Relaxed point defects in YCuS2 (Pnma)

Each is one defect in a periodic cell, named by the atoms that it adds and removes. Nearby atoms may have rearranged, and its site needn't be the most stable one. Unless it was free, the lattice is the bulk crystal's, which may come from another functional.

One interstitial Y atom (Cu16S32Y17, charge +2, atomic moments summing to 0.7 μB), loosely relaxed in r2SCAN+rVV10:
65
Lattice="0 7.8577 -6.2284 0 -7.8577 -6.2284 -13.379 0 0" pbc="T T T"
Cu -7.196 0.715 -11.616
S -12.867 -0.988 -10.908
S -9.412 0.965 -10.859
S -2.723 0.977 -10.933
S -6.118 -1.045 -10.833
Cu -0.593 0.987 -10.103
Y -4.848 -2.964 -9.361
Y -8.478 -1.013 -9.272
Y -4.856 0.96 -9.325
Y -8.489 2.945 -9.153
Cu -12.824 -0.988 -8.576
Cu -12.849 2.945 -8.573
S -10.757 -4.913 -7.868
S -3.819 -4.913 -7.917
S -7.205 -3.018 -7.766
S -0.582 -2.94 -7.784
S -10.683 -1.004 -7.763
S -3.98 -1.003 -7.811
S -7.198 0.965 -7.79
S -0.546 0.973 -7.774
S -3.969 2.945 -7.838
S -7.199 4.925 -7.79
S -0.545 4.918 -7.774
S -10.72 2.946 -7.743
Cu -6.076 -0.94 -6.964
Cu -6.082 2.944 -6.997
Cu -6.076 6.832 -6.963
Cu -5.776 -4.921 -6.921
Y -8.645 -4.912 -6.29
Y -11.725 -6.924 -6.238
Y -1.777 -4.912 -6.183
Y -11.726 -2.901 -6.239
Y -1.812 -0.979 -6.23
Y -11.625 0.966 -6.231
Y -1.786 2.946 -6.247
Y -11.626 4.926 -6.23
Y -1.812 6.868 -6.229
Cu -7.243 0.987 -5.467
Cu -7.242 4.904 -5.468
Cu -7.204 -2.676 -5.391
S -12.825 -4.913 -4.679
S -6.25 -4.912 -4.668
S -2.723 -2.944 -4.704
S -12.867 -0.979 -4.679
S -9.396 0.879 -4.711
S -2.715 0.987 -4.725
S -12.845 2.945 -4.685
S -6.149 2.946 -4.668
S -2.716 4.903 -4.725
S -9.396 5.012 -4.713
S -9.416 -2.933 -4.63
S -6.118 -0.923 -4.605
Cu -0.593 -2.953 -3.874
Cu -0.592 0.985 -3.897
Cu -0.592 4.909 -3.897
Y -8.539 2.946 -3.359
Y -4.857 -2.928 -3.096
Y -4.848 0.996 -3.133
Y -8.477 -0.955 -3.044
Cu -12.824 -0.98 -2.348
Cu -12.936 2.946 -2.343
S -3.98 -0.965 -1.582
S -0.582 0.973 -1.555
S -10.683 -0.963 -1.536
S -7.203 1.051 -1.537

S in place of one Y atom (Cu16S33Y15, charge +1), relaxed in r2SCAN+rVV10:
64
Lattice="0 7.8577 -6.2284 0 -7.8577 -6.2284 -13.379 0 0" pbc="T T T"
S -9.425 0.982 -11.09
S -12.846 -0.976 -10.883
S -6.218 -0.981 -10.879
S -2.713 0.983 -10.897
Cu -0.563 -2.904 -10.11
Cu -0.559 0.984 -10.113
Y -4.853 -2.944 -9.365
Y -4.893 0.983 -9.363
Y -8.519 -1.038 -9.309
Y -8.518 3.002 -9.309
Cu -12.77 -0.989 -8.57
Cu -12.769 2.954 -8.571
S -7.275 0.983 -7.856
S -3.97 -4.883 -7.802
S -0.477 -2.993 -7.758
S -7.243 -2.95 -7.805
S -4.001 -0.976 -7.818
S -0.504 0.983 -7.765
S -4 2.942 -7.816
S -7.243 4.915 -7.805
S -0.477 4.959 -7.759
S -10.651 -1.067 -7.699
S -10.65 3.032 -7.702
S -10.682 -5.181 -7.643
Cu -6.088 -4.889 -6.98
Cu -6.141 -0.975 -7.014
Cu -6.142 2.938 -7.013
Cu -6.088 6.853 -6.982
S -10.974 -6.874 -6.406
Y -1.772 -0.998 -6.261
Y -1.771 2.963 -6.261
Y -1.744 -4.946 -6.201
Y -11.584 0.984 -6.248
Y -1.744 6.912 -6.201
Y -11.672 -2.991 -6.098
Y -11.672 4.954 -6.097
Cu -7.283 -6.876 -5.511
Cu -7.28 -2.927 -5.457
Cu -7.294 0.981 -5.514
Cu -7.28 4.893 -5.458
S -2.736 0.983 -4.796
S -12.846 -4.916 -4.656
S -6.219 -4.911 -4.651
S -2.701 -2.936 -4.714
S -6.145 -0.967 -4.673
S -6.144 2.932 -4.673
S -2.702 4.901 -4.716
S -9.418 -2.909 -4.609
S -12.833 -0.965 -4.647
S -9.401 0.983 -4.624
S -12.835 2.93 -4.646
S -9.418 4.873 -4.61
Cu -0.561 -2.989 -3.88
Cu -0.657 0.982 -3.871
Y -4.854 -2.951 -3.137
Y -8.391 -0.951 -3.146
Y -4.802 0.984 -3.103
Y -8.391 2.917 -3.147
Cu -12.819 -0.888 -2.282
Cu -12.819 2.853 -2.282
S -3.972 -1.01 -1.577
S -7.178 0.983 -1.59
S -0.645 0.983 -1.577
S -10.682 -0.711 -1.413

S in place of one Y atom (Cu16S33Y15, charge -1), loosely relaxed in r2SCAN+rVV10:
64
Lattice="0 7.8577 -6.2284 0 -7.8577 -6.2284 -13.379 0 0" pbc="T T T"
Cu -7.292 0.984 -11.59
S -12.836 -0.973 -10.904
S -2.703 0.985 -10.882
S -6.155 -0.994 -10.847
S -9.383 0.985 -10.665
Cu -0.577 -2.876 -10.138
Cu -0.528 0.988 -10.137
Y -4.871 -2.954 -9.33
Y -8.488 -0.97 -9.282
Y -4.886 0.987 -9.343
Y -8.488 2.942 -9.283
Cu -12.769 -0.988 -8.585
Cu -12.771 2.966 -8.589
S -10.86 -5.073 -7.98
S -3.968 -4.892 -7.772
S -7.222 -2.969 -7.768
S -0.55 -2.952 -7.771
S -3.979 -0.983 -7.82
S -7.179 0.987 -7.751
S -0.516 0.988 -7.78
S -3.978 2.955 -7.817
S -7.222 4.941 -7.769
S -0.551 4.928 -7.772
S -10.663 -1.079 -7.688
S -10.665 3.054 -7.688
Cu -6.106 -4.922 -6.956
Cu -6.1 -1.001 -6.974
Cu -6.099 2.975 -6.972
Cu -6.105 6.898 -6.956
S -10.627 -6.868 -6.888
Y -1.782 -0.993 -6.254
Y -11.584 0.988 -6.264
Y -1.781 2.967 -6.254
Y -1.729 -4.945 -6.195
Y -11.654 -3.054 -6.175
Y -11.653 5.029 -6.174
Y -1.729 6.922 -6.195
Cu -7.286 -2.931 -5.426
Cu -7.237 0.986 -5.429
Cu -7.287 4.904 -5.426
S -2.798 0.987 -4.807
S -12.84 -4.91 -4.679
S -2.732 -2.936 -4.714
S -12.868 -0.98 -4.737
S -12.87 2.956 -4.739
S -2.733 4.912 -4.714
S -6.155 -4.891 -4.617
S -9.427 -2.942 -4.613
S -6.137 -0.976 -4.629
S -9.379 0.987 -4.646
S -6.139 2.949 -4.628
S -9.427 4.914 -4.613
Cu -0.575 -3.005 -3.914
Cu -0.717 0.987 -3.905
Y -4.872 -2.933 -3.104
Y -8.444 -0.973 -3.12
Y -4.847 0.988 -3.056
Y -8.446 2.947 -3.119
Cu -13.047 -0.943 -2.402
Cu -13.047 2.921 -2.408
S -10.86 -0.808 -1.75
S -0.69 0.989 -1.605
S -3.971 -0.993 -1.548
S -7.201 0.988 -1.535

S in place of one Y atom (Cu16S33Y15, charge -3), relaxed in r2SCAN+rVV10:
64
Lattice="0 7.8577 -6.2284 0 -7.8577 -6.2284 -13.379 0 0" pbc="T T T"
Cu -7.269 0.95 -11.625
S -12.861 -1.045 -10.862
S -2.714 0.941 -10.887
S -6.119 -1.006 -10.846
S -9.38 0.941 -10.786
Cu -0.671 -2.891 -10.112
Cu -0.533 0.948 -10.126
Y -4.898 -2.979 -9.317
Y -8.507 -0.994 -9.346
Y -4.91 0.959 -9.33
Y -8.527 2.899 -9.334
Cu -12.77 2.923 -8.578
S -11.117 -4.503 -8.527
Cu -12.769 -1.029 -8.544
S -3.958 -4.919 -7.787
S -7.205 -2.949 -7.757
S -3.982 -0.997 -7.801
S -0.531 0.945 -7.768
S -7.22 0.962 -7.756
S -4.024 2.934 -7.817
S -7.204 4.887 -7.791
S -0.538 4.902 -7.764
S -0.611 -2.964 -7.745
S -10.637 -1.02 -7.68
S -10.657 2.928 -7.691
Cu -6.089 -4.922 -6.955
Cu -6.06 6.819 -6.965
S -10.116 -5.405 -6.944
Cu -6.1 -0.982 -6.934
Cu -6.133 2.915 -6.919
Y -11.504 -3.172 -6.261
Y -1.811 2.94 -6.291
Y -1.716 -4.98 -6.181
Y -1.771 -1.031 -6.221
Y -11.605 0.947 -6.188
Y -11.552 5.031 -6.227
Y -1.698 6.881 -6.204
Cu -7.198 4.919 -5.459
Cu -7.28 -2.956 -5.409
Cu -7.288 0.969 -5.395
S -2.807 0.957 -4.8
S -12.965 2.921 -4.813
S -2.79 4.889 -4.755
S -12.862 -4.921 -4.661
S -2.751 -2.978 -4.705
S -12.856 -1.044 -4.709
S -9.317 4.883 -4.671
S -6.16 -4.92 -4.619
S -9.4 -2.912 -4.564
S -6.187 -0.983 -4.593
S -9.417 0.983 -4.566
S -6.194 2.92 -4.57
Cu -0.588 -3.017 -3.896
Cu -0.713 0.85 -3.907
Y -4.91 -2.942 -3.114
Y -4.871 0.961 -3.075
Y -8.589 -0.982 -2.96
Y -8.584 2.937 -2.93
Cu -13.311 2.85 -2.5
Cu -12.83 -0.973 -2.342
S -3.94 -1.022 -1.578
S -0.661 0.932 -1.584
S -10.714 -0.952 -1.52
S -7.136 0.943 -1.529

S in place of one Y atom (Cu16S33Y15, charge -5), relaxed in r2SCAN+rVV10:
64
Lattice="0 7.8577 -6.2284 0 -7.8577 -6.2284 -13.379 0 0" pbc="T T T"
S -2.707 0.947 -10.922
S -12.958 -1.065 -10.778
S -6.008 -1.027 -10.839
S -9.587 0.89 -10.47
Cu -0.532 1.005 -10.13
Y -4.929 0.919 -9.384
Y -4.877 -3 -9.288
Y -8.437 -1.018 -9.308
S -11.156 -3.823 -9.224
Y -8.625 2.907 -9.238
Cu -12.717 2.893 -8.555
Cu -12.715 -1.005 -8.462
S -4.029 2.92 -7.923
S -3.926 -4.963 -7.768
S -3.944 -0.992 -7.803
S -0.547 0.92 -7.766
S -7.144 4.863 -7.833
S -7.156 -2.955 -7.739
S -0.601 -2.964 -7.737
S -7.185 0.957 -7.737
S -0.492 4.849 -7.684
S -10.576 -0.957 -7.585
S -10.677 2.928 -7.507
S -9.848 -5.372 -6.961
Cu -6.062 -4.931 -6.955
Cu -5.941 6.819 -6.977
Cu -6.058 -0.986 -6.926
Cu -6.083 2.871 -6.923
Y -11.374 -3.331 -6.55
Y -1.896 2.909 -6.342
Y -1.63 -4.99 -6.198
Y -1.743 -1.06 -6.179
Y -1.665 6.854 -6.221
Y -11.66 0.9 -6.103
Cu -8.086 -6.084 -5.752
Y -11.485 4.887 -5.758
Cu -6.866 4.912 -5.537
Cu -7.382 -2.977 -5.383
Cu -7.297 0.969 -5.366
S -2.841 0.914 -4.786
S -13.169 2.781 -4.819
S -2.845 4.875 -4.799
S -8.979 4.977 -4.841
S -12.808 -4.903 -4.661
S -2.729 -3.038 -4.703
S -12.873 -1.087 -4.652
S -6.269 -4.965 -4.616
S -6.229 -0.996 -4.595
S -6.143 2.875 -4.563
S -9.485 -2.898 -4.504
S -9.432 0.948 -4.53
Cu -0.763 4.873 -3.861
Cu -0.585 -3.065 -3.817
Cu -0.742 0.769 -3.841
Y -4.95 -2.957 -3.207
Y -4.896 0.927 -3.051
Y -8.714 3.008 -2.968
Y -8.666 -0.989 -2.851
Cu -12.91 2.728 -2.434
Cu -12.742 -1.051 -2.27
S -3.858 -1.085 -1.66
S -7.085 0.842 -1.487
S -0.514 0.926 -1.548
S -10.694 -1.15 -1.306

S in place of one Y atom (Cu16S33Y15, charge -2, atomic moments summing to 0.8 μB), loosely relaxed in r2SCAN+rVV10:
64
Lattice="0 7.8577 -6.2284 0 -7.8577 -6.2284 -13.379 0 0" pbc="T T T"
Cu -7.27 0.951 -11.633
S -12.861 -1.043 -10.87
S -2.719 0.935 -10.884
S -6.131 -1.008 -10.847
S -9.398 0.935 -10.838
Cu -0.663 -2.891 -10.112
Cu -0.542 0.938 -10.123
Y -8.518 -0.976 -9.353
Y -4.894 -2.986 -9.315
Y -4.911 0.963 -9.325
Y -8.532 2.885 -9.332
Cu -12.776 -1.039 -8.553
Cu -12.775 2.916 -8.582
S -11.084 -4.478 -8.502
S -3.95 -4.928 -7.782
S -7.216 -2.957 -7.773
S -3.99 -1.004 -7.8
S -0.531 0.943 -7.769
S -7.228 0.956 -7.756
S -4.016 2.934 -7.805
S -7.212 4.887 -7.785
S -0.527 4.906 -7.765
S -0.62 -2.973 -7.745
S -10.655 -1.039 -7.676
S -10.671 2.938 -7.682
Cu -6.088 -4.924 -6.963
Cu -6.06 6.823 -6.964
S -10.119 -5.361 -6.936
Cu -6.113 -0.994 -6.945
Cu -6.136 2.914 -6.939
Y -1.804 2.936 -6.292
Y -1.739 -4.974 -6.158
Y -11.568 -3.126 -6.198
Y -1.79 -1.024 -6.225
Y -11.603 0.943 -6.206
Y -11.551 5.046 -6.231
Y -1.709 6.864 -6.187
Cu -7.206 4.91 -5.454
Cu -7.283 -2.962 -5.422
Cu -7.285 0.962 -5.401
S -2.801 0.965 -4.801
S -12.944 2.917 -4.777
S -12.873 -4.937 -4.669
S -2.746 -2.971 -4.701
S -12.865 -1.04 -4.699
S -9.329 4.879 -4.663
S -2.779 4.869 -4.747
S -6.158 -4.92 -4.625
S -9.402 -2.915 -4.565
S -6.187 -0.992 -4.602
S -9.423 0.974 -4.589
S -6.177 2.913 -4.591
Cu -0.588 -3.023 -3.889
Cu -0.714 0.853 -3.91
Y -4.909 -2.949 -3.109
Y -4.867 0.955 -3.078
Y -8.574 -0.977 -2.975
Y -8.515 2.899 -2.996
Cu -13.256 2.837 -2.478
Cu -12.803 -0.94 -2.321
S -3.934 -1.02 -1.57
S -0.646 0.941 -1.594
S -10.713 -0.879 -1.481
S -7.133 0.939 -1.533

S in place of one Y atom (Cu16S33Y15, charge -4, atomic moments summing to 0.8 μB), loosely relaxed in r2SCAN+rVV10:
64
Lattice="0 7.8577 -6.2284 0 -7.8577 -6.2284 -13.379 0 0" pbc="T T T"
S -2.7 0.926 -10.894
S -12.887 -1.076 -10.813
S -6.063 -1.031 -10.832
S -9.551 0.923 -10.553
Cu -0.521 0.949 -10.12
Y -4.92 0.915 -9.362
Y -4.875 -2.993 -9.31
Y -8.455 -1.032 -9.33
Y -8.563 2.907 -9.241
S -11.129 -4.084 -8.848
Cu -12.751 2.892 -8.563
Cu -12.716 -1.045 -8.501
S -4.016 2.909 -7.877
S -3.924 -4.948 -7.775
S -3.955 -1.003 -7.793
S -0.532 0.91 -7.763
S -7.156 4.872 -7.797
S -7.162 -2.955 -7.748
S -0.613 -2.979 -7.735
S -7.193 0.951 -7.739
S -0.508 4.869 -7.726
S -10.585 -0.978 -7.621
S -10.672 2.92 -7.601
S -9.914 -5.399 -6.924
Cu -6.041 -4.912 -6.939
Cu -6.074 -0.986 -6.924
Cu -6.092 2.892 -6.915
Cu -5.968 6.805 -6.947
Y -11.434 -3.256 -6.37
Y -1.843 2.905 -6.312
Y -1.666 -5 -6.176
Y -1.748 -1.064 -6.196
Y -1.673 6.854 -6.199
Y -11.628 0.914 -6.135
Y -11.531 4.98 -6.07
Cu -8.071 -6.12 -5.81
Cu -7.033 4.918 -5.479
Cu -7.319 -2.982 -5.398
Cu -7.283 0.961 -5.376
S -2.806 0.92 -4.785
S -13.053 2.844 -4.819
S -9.155 4.908 -4.768
S -2.794 4.864 -4.766
S -12.831 -4.931 -4.651
S -2.739 -3.021 -4.696
S -12.854 -1.081 -4.678
S -6.226 -4.961 -4.61
S -6.192 -0.997 -4.587
S -6.152 2.885 -4.562
S -9.424 -2.914 -4.516
S -9.411 0.959 -4.543
Cu -0.579 -3.049 -3.864
Cu -0.695 0.835 -3.881
Cu -0.675 4.887 -3.875
Y -4.925 -2.96 -3.151
Y -4.861 0.937 -3.059
Y -8.596 -0.994 -2.916
Y -8.636 2.956 -2.933
Cu -13.124 2.796 -2.404
Cu -12.783 -1.023 -2.302
S -3.878 -1.068 -1.616
S -0.593 0.91 -1.564
S -7.079 0.872 -1.505
S -10.691 -1.024 -1.425

Y in place of one S atom (Cu16S31Y17, charge +1), loosely relaxed in r2SCAN+rVV10:
64
Lattice="0 7.8577 -6.2284 0 -7.8577 -6.2284 -13.379 0 0" pbc="T T T"
S -3.044 0.981 -11.185
S -6.271 -1.005 -10.927
S -12.886 -0.892 -10.85
S -9.494 0.981 -10.818
Cu -0.521 -2.834 -10.028
Cu -12.404 0.98 -9.501
Y -5.2 0.98 -9.484
Y -4.92 -2.912 -9.37
Y -8.578 -1.006 -9.303
Y -8.579 2.972 -9.303
Y -1.774 0.981 -8.899
Cu -13.092 -0.916 -8.178
Cu -13.091 2.88 -8.183
S -3.98 -4.869 -7.866
S -3.84 -0.828 -7.925
S -3.84 2.792 -7.929
S -7.185 -2.906 -7.821
S -7.28 0.983 -7.787
S -7.185 4.871 -7.819
S -10.631 -4.881 -7.746
S -0.53 -3.043 -7.721
S -10.757 -1.023 -7.742
S -10.758 2.987 -7.74
S -0.528 5.007 -7.722
Cu -6.117 -4.902 -7.044
Cu -6.013 -0.907 -7.033
Cu -6.013 2.873 -7.033
Y -11.583 -6.877 -6.312
Y -1.771 -4.958 -6.294
Y -11.771 0.982 -6.302
Y -1.771 6.921 -6.293
Y -11.599 -2.982 -6.17
Y -11.598 4.948 -6.169
Y -1.805 -1.173 -6.052
Y -1.805 3.139 -6.051
Cu -7.39 -6.878 -5.512
Cu -7.289 -2.911 -5.484
Cu -7.289 4.875 -5.486
Cu -7.296 0.984 -5.447
S -2.702 0.98 -4.815
S -6.271 -4.888 -4.699
S -6.125 -0.987 -4.694
S -9.458 0.982 -4.693
S -6.124 2.951 -4.692
S -12.886 -5.003 -4.621
S -2.683 -3.129 -4.613
S -9.41 -2.929 -4.641
S -12.863 -1.013 -4.64
S -12.863 2.978 -4.639
S -9.409 4.895 -4.639
S -2.684 5.093 -4.612
Cu -0.587 0.982 -3.93
Cu -0.522 -3.063 -3.798
Y -8.489 -0.956 -3.153
Y -8.49 2.921 -3.152
Y -4.921 -2.978 -3.141
Y -4.869 0.981 -3.143
Cu -12.766 -0.973 -2.332
Cu -12.766 2.934 -2.33
S -3.98 -1.022 -1.637
S -7.205 0.982 -1.605
S -0.515 0.982 -1.587
S -10.63 -1.012 -1.52
Cu -6.116 -0.992 -0.814

Y in place of one S atom (Cu16S31Y17, charge +3), loosely relaxed in r2SCAN+rVV10:
64
Lattice="0 7.8577 -6.2284 0 -7.8577 -6.2284 -13.379 0 0" pbc="T T T"
S -12.821 -1.003 -10.907
S -6.059 -0.843 -10.844
S -9.468 0.983 -10.775
Cu -2.174 0.98 -10.394
Y -4.823 -2.922 -9.411
Y -8.509 -0.963 -9.295
Y -8.509 2.93 -9.297
Y -4.879 0.985 -8.931
Cu -12.778 -0.914 -8.601
Cu -12.779 2.878 -8.601
S -0.579 0.982 -7.927
S -3.926 -4.97 -7.801
S -7.177 -2.891 -7.844
S -0.443 -2.929 -7.806
S -10.646 -0.984 -7.76
S -10.647 2.95 -7.758
S -7.172 4.862 -7.845
S -0.443 4.894 -7.806
S -10.61 -4.941 -7.689
S -3.929 -1.088 -7.735
S -7.227 0.984 -7.711
S -3.925 3.056 -7.738
Cu -6.072 2.94 -6.951
Cu -6.02 -4.514 -6.886
Cu -6.077 -0.975 -6.948
Cu -5.994 6.445 -6.85
Y -1.556 -4.786 -6.291
Y -11.574 0.981 -6.262
Y -1.552 6.75 -6.29
Y -11.613 -6.877 -6.171
Y -11.518 -2.947 -6.199
Y -1.662 -0.962 -6.247
Y -1.663 2.926 -6.245
Y -11.521 4.917 -6.2
Y -4.576 -6.875 -6.06
Cu -7.541 -6.882 -5.582
Cu -7.399 4.686 -5.563
Cu -7.378 -2.757 -5.548
Cu -7.3 0.981 -5.395
S -12.822 -4.89 -4.68
S -2.668 -2.955 -4.74
S -12.779 -0.978 -4.678
S -2.591 0.981 -4.695
S -12.779 2.944 -4.678
S -2.669 4.921 -4.738
S -6.062 -5.034 -4.622
S -9.364 -2.945 -4.576
S -6.151 -1 -4.624
S -9.409 0.984 -4.585
S -6.15 2.966 -4.625
S -9.369 4.917 -4.577
Cu -0.532 -2.946 -3.904
Cu -0.462 0.982 -3.861
Cu -0.532 4.91 -3.904
Y -4.837 0.984 -3.391
Y -4.821 -2.968 -3.185
Y -8.492 -0.962 -3.054
Y -8.494 2.934 -3.054
Cu -12.702 -0.973 -2.362
Cu -12.703 2.938 -2.362
S -3.928 -0.922 -1.569
S -10.608 -0.951 -1.463
S -6.99 0.993 -1.542
S -0.526 0.982 -1.531

Y in place of one S atom (Cu16S31Y17, charge +5), relaxed in r2SCAN+rVV10:
64
Lattice="0 7.8577 -6.2284 0 -7.8577 -6.2284 -13.379 0 0" pbc="T T T"
S -12.771 -0.966 -10.955
S -6.228 -1.015 -10.898
S -2.659 0.984 -10.928
S -9.432 0.981 -10.811
Cu -0.337 0.987 -10.708
Cu -0.569 -2.914 -9.986
Y -5.212 0.982 -9.51
Y -4.959 -2.93 -9.329
Y -8.554 -1.002 -9.299
Y -8.554 2.964 -9.3
Cu -12.504 -1.269 -8.763
Cu -12.499 3.239 -8.765
Y -2.039 0.973 -8.429
S -3.859 -0.835 -7.871
S -3.856 2.797 -7.874
S -3.948 -4.867 -7.819
S -10.663 -4.791 -7.837
S -7.226 0.981 -7.77
S -7.166 -2.882 -7.748
S -0.55 -2.799 -7.679
S -7.164 4.843 -7.747
S -0.546 4.774 -7.681
S -10.696 -0.817 -7.619
S -10.695 2.791 -7.617
Cu -6.087 -4.892 -6.991
Cu -6.033 -0.916 -6.99
Cu -6.029 2.879 -6.991
Cu -6.087 6.853 -6.992
Y -11.344 -6.872 -6.391
Y -1.726 -4.942 -6.414
Y -1.726 6.913 -6.414
Y -11.515 -2.903 -6.188
Y -11.515 4.876 -6.188
Y -2.082 -1.372 -5.829
Y -11.399 0.986 -5.816
Y -2.078 3.34 -5.839
Cu -7.357 -6.878 -5.496
Cu -7.274 -2.908 -5.427
Cu -7.065 0.982 -5.435
Cu -7.274 4.871 -5.425
S -2.736 0.986 -4.94
S -12.769 -4.92 -4.728
S -6.227 -4.881 -4.67
S -13.007 -1.007 -4.71
S -6.035 -1.006 -4.66
S -13.007 2.979 -4.709
S -6.035 2.968 -4.66
S -9.392 -2.901 -4.594
S -9.177 0.98 -4.588
S -9.392 4.864 -4.593
S -2.68 -3.388 -4.469
S -2.683 5.353 -4.473
Cu -0.669 0.985 -3.965
Cu -0.564 -2.976 -3.758
Y -4.959 -2.965 -3.1
Y -4.842 0.981 -3.095
Y -8.384 -1.007 -3.043
Y -8.384 2.968 -3.044
Cu -12.784 -1.007 -2.402
Cu -12.784 2.98 -2.401
S -10.663 -1.094 -1.608
S -3.948 -1.028 -1.589
S -7.143 0.981 -1.558
S -0.441 0.986 -1.603

Y in place of one S atom (Cu16S31Y17, charge -1, atomic moments summing to 1.3 μB), relaxed in r2SCAN+rVV10:
64
Lattice="0 7.8577 -6.2284 0 -7.8577 -6.2284 -13.379 0 0" pbc="T T T"
S -3.023 0.982 -11.181
S -6.256 -1.017 -10.914
S -12.871 -0.923 -10.906
S -9.488 0.982 -10.819
Cu -0.527 -2.855 -10.064
Cu -12.483 0.983 -9.545
Y -5.124 0.982 -9.456
Y -4.896 -2.893 -9.348
Y -8.551 -0.998 -9.303
Y -8.551 2.962 -9.303
Y -1.777 0.982 -8.831
Cu -12.763 -4.923 -8.548
Cu -13.049 -0.972 -8.262
Cu -13.048 2.937 -8.263
S -3.836 -0.848 -7.906
S -3.836 2.812 -7.907
S -4.008 -4.875 -7.825
S -7.195 -2.922 -7.824
S -7.274 0.982 -7.777
S -7.195 4.886 -7.824
S -10.619 -4.898 -7.742
S -0.536 -3.04 -7.74
S -10.703 -1.033 -7.746
S -10.703 2.997 -7.745
S -0.537 5.004 -7.739
Cu -6.151 -4.919 -7.025
Cu -6.019 -0.92 -7.046
Cu -6.019 2.884 -7.046
Y -11.916 0.982 -6.433
Y -11.6 -6.876 -6.302
Y -1.788 -4.909 -6.265
Y -1.788 6.873 -6.265
Y -11.606 -2.961 -6.201
Y -11.606 4.927 -6.201
Y -1.754 -1.048 -6.071
Y -1.755 3.012 -6.071
Cu -7.369 -6.876 -5.469
Cu -7.291 -2.9 -5.49
Cu -7.291 4.863 -5.492
Cu -7.318 0.983 -5.446
S -12.871 -4.97 -4.677
S -6.256 -4.877 -4.685
S -6.134 -0.984 -4.684
S -9.481 0.982 -4.7
S -6.133 2.948 -4.683
S -2.7 -3.047 -4.627
S -9.413 -2.946 -4.646
S -12.819 -1.011 -4.626
S -2.73 0.982 -4.644
S -12.82 2.976 -4.626
S -9.413 4.91 -4.646
S -2.7 5.011 -4.627
Cu -0.568 0.983 -3.896
Cu -0.527 -3.038 -3.835
Y -8.505 -0.95 -3.186
Y -8.505 2.913 -3.185
Y -4.896 -3 -3.121
Y -4.902 0.982 -3.096
Cu -12.763 -0.974 -2.321
S -4.008 -1.019 -1.596
S -7.26 0.982 -1.585
S -0.523 0.982 -1.556
S -10.619 -0.995 -1.514
Cu -6.151 -0.976 -0.797

Y in place of one S atom (Cu16S31Y17, charge -3, atomic moments summing to 1.2 μB), loosely relaxed in r2SCAN+rVV10:
64
Lattice="0 7.8577 -6.2284 0 -7.8577 -6.2284 -13.379 0 0" pbc="T T T"
S -6.193 -0.902 -10.973
S -12.733 -1.082 -10.877
S -9.528 0.984 -10.747
Cu -2.558 0.981 -10.712
Y -4.841 -2.839 -9.447
Y -8.416 -0.984 -9.355
Y -8.414 2.951 -9.353
Y -4.931 0.984 -9.189
Cu -12.731 -0.951 -8.561
Cu -12.73 2.914 -8.561
S -3.862 -4.837 -7.863
S -0.478 0.982 -7.856
S -0.453 -2.963 -7.779
S -7.206 -2.9 -7.804
S -7.269 0.983 -7.752
S -7.204 4.867 -7.804
S -0.452 4.927 -7.78
S -10.601 -4.975 -7.673
S -10.577 -0.986 -7.745
S -3.953 -1.011 -7.739
S -10.578 2.95 -7.743
S -3.953 2.976 -7.739
Cu -6.088 -0.933 -6.952
Cu -6.088 2.903 -6.951
Cu -5.685 -4.165 -6.797
Cu -5.671 6.117 -6.788
Y -1.681 -0.978 -6.292
Y -11.564 0.981 -6.275
Y -1.681 2.942 -6.292
Y -4.687 -6.876 -6.185
Y -1.655 -4.921 -6.163
Y -11.556 -2.95 -6.237
Y -11.555 4.917 -6.237
Y -1.653 6.885 -6.163
Y -11.721 -6.876 -6.115
Cu -7.563 -6.875 -5.508
Cu -7.332 -2.859 -5.383
Cu -7.309 0.981 -5.418
Cu -7.333 4.822 -5.385
S -2.653 0.982 -4.756
S -6.192 -4.992 -4.743
S -2.642 -2.858 -4.707
S -12.767 -0.963 -4.697
S -12.766 2.928 -4.697
S -2.642 4.823 -4.706
S -12.733 -4.812 -4.649
S -9.423 -2.906 -4.551
S -6.15 -0.977 -4.638
S -9.418 0.982 -4.568
S -6.15 2.941 -4.637
S -9.423 4.871 -4.552
Cu -0.51 -2.918 -3.885
Cu -0.527 0.983 -3.914
Cu -0.509 4.884 -3.884
Y -4.841 -3.053 -3.218
Y -4.847 0.981 -3.2
Y -8.418 -0.95 -3.028
Y -8.418 2.915 -3.027
Cu -12.704 -0.963 -2.342
Cu -12.704 2.926 -2.341
S -3.86 -1.057 -1.634
S -7.105 0.983 -1.554
S -0.494 0.982 -1.595
S -10.599 -0.918 -1.446
